Relaxed structures: I4/mcm Co2B(110) on P4/nbm BaAl2Te4(100)

4 cells of Co2B(110) on 1 of BaAl2Te4(100), with [1-10] along [001]; the film is strained by +0.7% and −3.3% in the plane and +1.5% along its normal. The learned potential PET-MAD placed the film on the substrate, for up to three pairs of terminations. DFT then relaxed up to 6 Å on each side of the interface, with the rest of the substrate held and the rest of the film rigid, and the same atoms of each slab alone.

The interface (10 Al, 32 B, 5 Ba, 64 Co and 20 Te atoms), relaxed in r2SCAN+rVV10:
131
Lattice="6.7176 0 0 0 8.5429 0 0 0 48" pbc="T T F"
Te 1.679 2.79 6.756
Te 5.042 5.761 6.755
Al 3.36 4.275 8.143
Al 6.717 4.273 8.116
Ba 6.716 0 8.365
Te 5.037 2.844 9.6
Te 1.68 5.702 9.6
Te 1.693 1.444 11.068
Te 5.026 7.101 11.065
Al 0 0 12.49
Al 3.359 0 12.49
Ba 0 4.271 12.49
Te 5.028 1.436 13.926
Te 1.69 7.107 13.926
Te 1.69 2.836 15.326
Te 5.028 5.707 15.326
Ba 0 0 16.762
Al 0 4.271 16.762
Al 3.359 4.271 16.762
Te 5.028 2.836 18.198
Te 1.69 5.707 18.198
Te 1.69 1.436 19.597
Te 5.028 7.107 19.597
Al 0 0 21.033
Al 3.359 0 21.033
Ba 0 4.271 21.033
Te 5.005 1.512 22.368
Te 1.696 7.116 22.486
Te 0.469 4.044 24.885
Ba 0.44 0.738 25.015
Te 4.961 6.971 25.992
Te 3.84 1.802 26.058
Al 5.384 4.647 27.038
Te 1.831 6.989 27.04
Al 1.763 3.133 27.135
Co 0.653 0.807 28.334
Co 2.907 0.801 28.286
Co 4.062 2.947 28.305
Co 6.297 7.17 28.294
Co 6.33 2.853 28.422
Co 2.962 4.993 28.399
Co 4.024 7.172 28.394
Co 0.713 5.005 28.45
Co 5.188 0.751 29.471
Co 5.193 5.006 29.515
Co 1.831 2.882 29.556
Co 1.814 7.176 29.553
B 3.497 1.783 30.031
B 3.487 8.302 30.039
B 0.139 1.805 30.103
B 0.134 3.939 30.103
B 3.509 3.949 30.086
B 0.119 6.12 30.079
B 3.509 6.071 30.081
B 0.124 8.21 30.08
Co 5.163 7.169 30.639
Co 1.81 0.756 30.697
Co 5.162 2.864 30.67
Co 1.816 5.025 30.695
Co 6.311 0.745 31.838
Co 4.038 0.752 31.827
Co 0.672 2.884 31.845
Co 2.962 2.881 31.842
Co 4.035 5.022 31.838
Co 6.316 5.024 31.838
Co 0.672 7.159 31.837
Co 2.965 7.165 31.831
Co 1.818 0.75 33.026
Co 5.175 2.885 33.023
Co 1.818 5.021 33.029
Co 5.174 7.159 33.009
B 0.138 1.818 33.59
B 3.497 1.818 33.59
B 0.138 3.954 33.59
B 3.497 3.954 33.59
B 0.138 6.089 33.59
B 3.497 6.089 33.59
B 0.138 8.225 33.59
B 3.497 8.225 33.59
Co 5.176 0.75 34.165
Co 1.817 2.886 34.165
Co 5.176 5.021 34.165
Co 1.817 7.157 34.165
Co 0.686 0.75 35.353
Co 2.949 0.75 35.353
Co 4.044 2.886 35.353
Co 6.308 2.886 35.353
Co 0.686 5.021 35.353
Co 2.949 5.021 35.353
Co 4.044 7.157 35.353
Co 6.308 7.157 35.353
Co 5.176 0.75 36.541
Co 1.817 2.886 36.541
Co 5.176 5.021 36.541
Co 1.817 7.157 36.541
B 0.138 1.818 37.116
B 3.497 1.818 37.116
B 0.138 3.954 37.116
B 3.497 3.954 37.116
B 0.138 6.089 37.116
B 3.497 6.089 37.116
B 0.138 8.225 37.116
B 3.497 8.225 37.116
Co 1.817 0.75 37.691
Co 5.176 2.886 37.691
Co 1.817 5.021 37.691
Co 5.176 7.157 37.691
Co 4.044 0.75 38.879
Co 6.308 0.75 38.879
Co 0.686 2.886 38.879
Co 2.949 2.886 38.879
Co 4.044 5.021 38.879
Co 6.308 5.021 38.879
Co 0.686 7.157 38.879
Co 2.949 7.157 38.879
Co 1.817 0.75 40.066
Co 5.176 2.886 40.066
Co 1.817 5.021 40.066
Co 5.176 7.157 40.066
B 0.138 1.818 40.641
B 3.497 1.818 40.641
B 0.138 3.954 40.641
B 3.497 3.954 40.641
B 0.138 6.089 40.641
B 3.497 6.089 40.641
B 0.138 8.225 40.641
B 3.497 8.225 40.641
Co 5.176 0.75 41.216
Co 1.817 2.886 41.216
Co 5.176 5.021 41.216
Co 1.817 7.157 41.216

The slab of P4/nbm BaAl2Te4(100) alone (10 Al, 5 Ba and 20 Te atoms), relaxed in r2SCAN+rVV10:
35
Lattice="6.7176 0 0 0 8.5429 0 0 0 33.6" pbc="T T F"
Te 1.679 2.79 6.797
Te 5.042 5.761 6.796
Al 3.36 4.275 8.184
Al 6.717 4.273 8.157
Ba 6.716 0 8.406
Te 5.037 2.844 9.641
Te 1.68 5.702 9.641
Te 1.693 1.444 11.109
Te 5.026 7.101 11.106
Al 0 0 12.531
Al 3.359 0 12.531
Ba 0 4.271 12.531
Te 5.028 1.436 13.967
Te 1.69 7.107 13.967
Te 1.69 2.836 15.367
Te 5.028 5.707 15.367
Ba 0 0 16.803
Al 0 4.271 16.803
Al 3.359 4.271 16.803
Te 5.028 2.836 18.238
Te 1.69 5.707 18.238
Te 1.69 1.436 19.638
Te 5.028 7.107 19.638
Al 0 0 21.074
Al 3.359 0 21.074
Ba 0 4.271 21.074
Te 5.025 1.444 22.497
Te 1.693 7.098 22.497
Te 1.679 2.84 23.957
Te 5.039 5.699 23.957
Ba -0.001 8.54 25.238
Al 0.001 4.269 25.439
Al 3.36 4.269 25.418
Te 5.038 2.8 26.813
Te 1.681 5.739 26.811

The strained slab of I4/mcm Co2B(110) alone (32 B and 64 Co atoms), relaxed in r2SCAN+rVV10:
96
Lattice="6.7176 0 0 0 8.5429 0 0 0 25.92" pbc="T T F"
Co 0.697 0.749 6.611
Co 2.952 0.749 6.615
Co 4.056 2.885 6.615
Co 6.312 2.885 6.611
Co 0.697 5.021 6.611
Co 2.952 5.021 6.615
Co 4.056 7.156 6.615
Co 6.312 7.156 6.611
Co 5.185 0.749 7.657
Co 1.824 2.885 7.657
Co 5.185 5.021 7.657
Co 1.824 7.156 7.657
B 0.146 1.817 8.29
B 3.504 1.817 8.291
B 0.145 3.953 8.29
B 3.504 3.953 8.291
B 0.146 6.088 8.29
B 3.504 6.088 8.291
B 0.145 8.224 8.29
B 3.504 8.224 8.291
Co 1.824 0.749 8.868
Co 5.184 2.885 8.868
Co 1.824 5.021 8.868
Co 5.184 7.156 8.868
Co 4.04 0.749 10.03
Co 6.327 0.749 10.03
Co 0.682 2.885 10.03
Co 2.968 2.885 10.03
Co 4.04 5.021 10.03
Co 6.327 5.021 10.03
Co 0.682 7.156 10.03
Co 2.968 7.156 10.03
Co 1.825 0.749 11.232
Co 5.184 2.885 11.232
Co 1.825 5.021 11.232
Co 5.184 7.156 11.232
B 0.145 1.817 11.791
B 3.504 1.817 11.791
B 0.145 3.953 11.791
B 3.504 3.953 11.791
B 0.145 6.088 11.791
B 3.504 6.088 11.791
B 0.145 8.224 11.791
B 3.504 8.224 11.791
Co 5.184 0.749 12.366
Co 1.825 2.885 12.366
Co 5.184 5.021 12.366
Co 1.825 7.156 12.366
Co 0.693 0.749 13.554
Co 2.957 0.749 13.554
Co 4.052 2.885 13.554
Co 6.315 2.885 13.554
Co 0.693 5.021 13.554
Co 2.957 5.021 13.554
Co 4.052 7.156 13.554
Co 6.315 7.156 13.554
Co 5.184 0.749 14.742
Co 1.825 2.885 14.742
Co 5.184 5.021 14.742
Co 1.825 7.156 14.742
B 0.145 1.817 15.317
B 3.504 1.817 15.317
B 0.145 3.953 15.317
B 3.504 3.953 15.317
B 0.145 6.088 15.317
B 3.504 6.088 15.317
B 0.145 8.224 15.317
B 3.504 8.224 15.317
Co 1.825 0.749 15.892
Co 5.184 2.885 15.892
Co 1.825 5.021 15.892
Co 5.184 7.156 15.892
Co 4.052 0.749 17.08
Co 6.315 0.749 17.08
Co 0.693 2.885 17.08
Co 2.957 2.885 17.08
Co 4.052 5.021 17.08
Co 6.315 5.021 17.08
Co 0.693 7.156 17.08
Co 2.957 7.156 17.08
Co 1.825 0.749 18.267
Co 5.184 2.885 18.267
Co 1.825 5.021 18.267
Co 5.184 7.156 18.267
B 0.145 1.817 18.843
B 3.504 1.817 18.843
B 0.145 3.953 18.843
B 3.504 3.953 18.843
B 0.145 6.088 18.843
B 3.504 6.088 18.843
B 0.145 8.224 18.843
B 3.504 8.224 18.843
Co 5.184 0.749 19.418
Co 1.825 2.885 19.418
Co 5.184 5.021 19.418
Co 1.825 7.156 19.418

The interface (10 Al, 32 B, 5 Ba, 64 Co and 20 Te atoms), relaxed in r2SCAN+rVV10:
131
Lattice="6.7176 0 0 0 8.5429 0 0 0 50.4" pbc="T T F"
Te 1.679 2.79 7.666
Te 5.042 5.761 7.665
Al 6.717 4.273 9.026
Al 3.36 4.275 9.053
Ba 6.716 0 9.275
Te 5.037 2.844 10.509
Te 1.68 5.702 10.51
Te 1.693 1.444 11.978
Te 5.026 7.101 11.975
Al 0 0 13.4
Al 3.359 0 13.4
Ba 0 4.271 13.4
Te 5.028 1.436 14.836
Te 1.69 7.107 14.836
Te 1.69 2.836 16.235
Te 5.028 5.707 16.235
Ba 0 0 17.671
Al 0 4.271 17.671
Al 3.359 4.271 17.671
Te 5.028 2.836 19.107
Te 1.69 5.707 19.107
Te 1.69 1.436 20.507
Te 5.028 7.107 20.507
Al 0 0 21.943
Al 3.359 0 21.943
Ba 0 4.271 21.943
Te 5.039 1.411 23.402
Te 1.682 7.13 23.4
Te 1.667 2.76 24.712
Te 5.07 5.783 24.715
Al 3.371 4.268 26.012
Al 0.011 4.271 26.12
Ba 0.011 8.541 26.404
Te 4.99 2.788 27.445
Te 1.755 5.754 27.439
Co 1.706 1.073 29.888
Co 5.06 3.226 29.899
Co 1.703 5.35 29.899
Co 5.058 7.504 29.887
B 0.024 0.015 30.342
B 3.383 0.019 30.39
B 0.025 2.156 30.417
B 3.385 2.159 30.432
B 0.024 4.286 30.416
B 3.383 4.29 30.416
B 0.023 6.426 30.416
B 3.381 6.415 30.431
Co 5.062 1.075 30.947
Co 1.703 3.214 30.945
Co 5.064 5.363 30.945
Co 1.706 7.501 30.946
Co 0.56 1.08 32.147
Co 6.206 7.497 32.147
Co 2.846 1.08 32.155
Co 3.924 3.22 32.156
Co 6.201 3.219 32.154
Co 0.564 5.358 32.153
Co 2.841 5.357 32.157
Co 3.92 7.496 32.154
Co 5.063 1.086 33.311
Co 1.704 3.222 33.309
Co 5.062 5.355 33.309
Co 1.702 7.491 33.31
B 0.024 0.017 33.904
B 3.383 0.017 33.906
B 0.028 2.154 33.904
B 3.38 2.154 33.907
B 0.024 4.289 33.904
B 3.383 4.288 33.906
B 0.02 6.423 33.904
B 3.386 6.424 33.907
Co 1.702 1.085 34.48
Co 5.063 3.22 34.479
Co 1.703 5.357 34.479
Co 5.064 7.492 34.479
Co 3.931 1.085 35.651
Co 6.194 1.085 35.651
Co 0.572 3.221 35.651
Co 2.835 3.221 35.651
Co 3.931 5.356 35.651
Co 6.194 5.356 35.651
Co 0.572 7.492 35.651
Co 2.835 7.492 35.651
Co 1.704 1.085 36.838
Co 5.062 3.221 36.838
Co 1.704 5.356 36.838
Co 5.062 7.492 36.838
B 0.024 0.017 37.413
B 3.383 0.017 37.413
B 0.024 2.153 37.413
B 3.383 2.153 37.413
B 0.024 4.289 37.413
B 3.383 4.289 37.413
B 0.024 6.424 37.413
B 3.383 6.424 37.413
Co 5.062 1.085 37.989
Co 1.704 3.221 37.989
Co 5.062 5.356 37.989
Co 1.704 7.492 37.989
Co 0.572 1.085 39.176
Co 2.835 1.085 39.176
Co 3.931 3.221 39.176
Co 6.194 3.221 39.176
Co 0.572 5.356 39.176
Co 2.835 5.356 39.176
Co 3.931 7.492 39.176
Co 6.194 7.492 39.176
Co 5.062 1.085 40.364
Co 1.704 3.221 40.364
Co 5.062 5.356 40.364
Co 1.704 7.492 40.364
B 0.024 0.017 40.939
B 3.383 0.017 40.939
B 0.024 2.153 40.939
B 3.383 2.153 40.939
B 0.024 4.289 40.939
B 3.383 4.289 40.939
B 0.024 6.424 40.939
B 3.383 6.424 40.939
Co 1.704 1.085 41.514
Co 5.062 3.221 41.514
Co 1.704 5.356 41.514
Co 5.062 7.492 41.514
Co 3.931 1.085 42.702
Co 6.194 1.085 42.702
Co 0.572 3.221 42.702
Co 2.835 3.221 42.702
Co 3.931 5.356 42.702
Co 6.194 5.356 42.702
Co 0.572 7.492 42.702
Co 2.835 7.492 42.702

The strained slab of I4/mcm Co2B(110) alone (32 B and 64 Co atoms), relaxed in r2SCAN+rVV10:
96
Lattice="6.7176 0 0 0 8.5429 0 0 0 25.92" pbc="T T F"
Co 1.704 1.085 6.594
Co 5.063 3.221 6.594
Co 1.704 5.357 6.594
Co 5.063 7.492 6.594
B 0.024 0.018 7.134
B 3.383 0.017 7.134
B 0.024 2.153 7.134
B 3.383 2.154 7.134
B 0.024 4.289 7.134
B 3.383 4.288 7.134
B 0.024 6.424 7.134
B 3.383 6.425 7.134
Co 5.062 1.085 7.632
Co 1.703 3.221 7.632
Co 5.062 5.357 7.632
Co 1.703 7.492 7.632
Co 0.563 1.085 8.862
Co 2.844 1.085 8.862
Co 3.922 3.221 8.862
Co 6.203 3.221 8.862
Co 0.563 5.357 8.862
Co 2.844 5.357 8.862
Co 3.922 7.492 8.862
Co 6.203 7.492 8.862
Co 5.062 1.085 10.011
Co 1.704 3.221 10.011
Co 5.062 5.357 10.011
Co 1.704 7.492 10.011
B 0.024 0.018 10.617
B 3.383 0.018 10.617
B 0.024 2.153 10.617
B 3.383 2.153 10.617
B 0.024 4.289 10.617
B 3.383 4.289 10.617
B 0.024 6.425 10.617
B 3.383 6.425 10.617
Co 1.704 1.085 11.188
Co 5.062 3.221 11.188
Co 1.704 5.357 11.188
Co 5.062 7.492 11.188
Co 3.931 1.085 12.366
Co 6.194 1.085 12.366
Co 0.572 3.221 12.366
Co 2.835 3.221 12.366
Co 3.931 5.357 12.366
Co 6.194 5.357 12.366
Co 0.572 7.492 12.366
Co 2.835 7.492 12.366
Co 1.704 1.085 13.554
Co 5.062 3.221 13.554
Co 1.704 5.357 13.554
Co 5.062 7.492 13.554
B 0.024 0.018 14.129
B 3.383 0.018 14.129
B 0.024 2.153 14.129
B 3.383 2.153 14.129
B 0.024 4.289 14.129
B 3.383 4.289 14.129
B 0.024 6.425 14.129
B 3.383 6.425 14.129
Co 5.062 1.085 14.704
Co 1.704 3.221 14.704
Co 5.062 5.357 14.704
Co 1.704 7.492 14.704
Co 0.572 1.085 15.892
Co 2.835 1.085 15.892
Co 3.931 3.221 15.892
Co 6.194 3.221 15.892
Co 0.572 5.357 15.892
Co 2.835 5.357 15.892
Co 3.931 7.492 15.892
Co 6.194 7.492 15.892
Co 5.062 1.085 17.08
Co 1.704 3.221 17.08
Co 5.062 5.357 17.08
Co 1.704 7.492 17.08
B 0.024 0.018 17.655
B 3.383 0.018 17.655
B 0.024 2.153 17.655
B 3.383 2.153 17.655
B 0.024 4.289 17.655
B 3.383 4.289 17.655
B 0.024 6.425 17.655
B 3.383 6.425 17.655
Co 1.704 1.085 18.23
Co 5.062 3.221 18.23
Co 1.704 5.357 18.23
Co 5.062 7.492 18.23
Co 3.931 1.085 19.418
Co 6.194 1.085 19.418
Co 0.572 3.221 19.418
Co 2.835 3.221 19.418
Co 3.931 5.357 19.418
Co 6.194 5.357 19.418
Co 0.572 7.492 19.418
Co 2.835 7.492 19.418
